Relaxed surfaces of RbO4Ba4 (I4/mmm)

Miller indices refer to the conventional cell with roughly a = 3.9 Å, c = 28.7 Å. A slab's termination, or an adsorbate's site, needn't be the most stable one. Unless it was free, the lattice is the bulk crystal's, which may come from another functional.

A (001) slab (8 Ba, 8 O and 2 Rb atoms), relaxed in r2SCAN with the first 8 atoms held:
18
Lattice="5.5324 0 0 0 5.5324 0 0 0 31.2333" pbc="T T F"
O 2.766 0 14.114
O 0 2.766 14.114
Ba 0 0 14.215
Ba 2.766 2.766 14.215
Ba 2.766 0 17.018
Ba 0 2.766 17.018
O 0 0 17.119
O 2.766 2.766 17.119
Rb 0 0 8.182
O 0 0 11.496
Ba 2.766 0 11.478
Ba 0 2.766 11.473
O 2.766 2.766 11.707
O 2.766 0 19.526
O 0 2.766 19.737
Ba 0 0 19.76
Ba 2.766 2.766 19.756
Rb 0 2.766 23.051
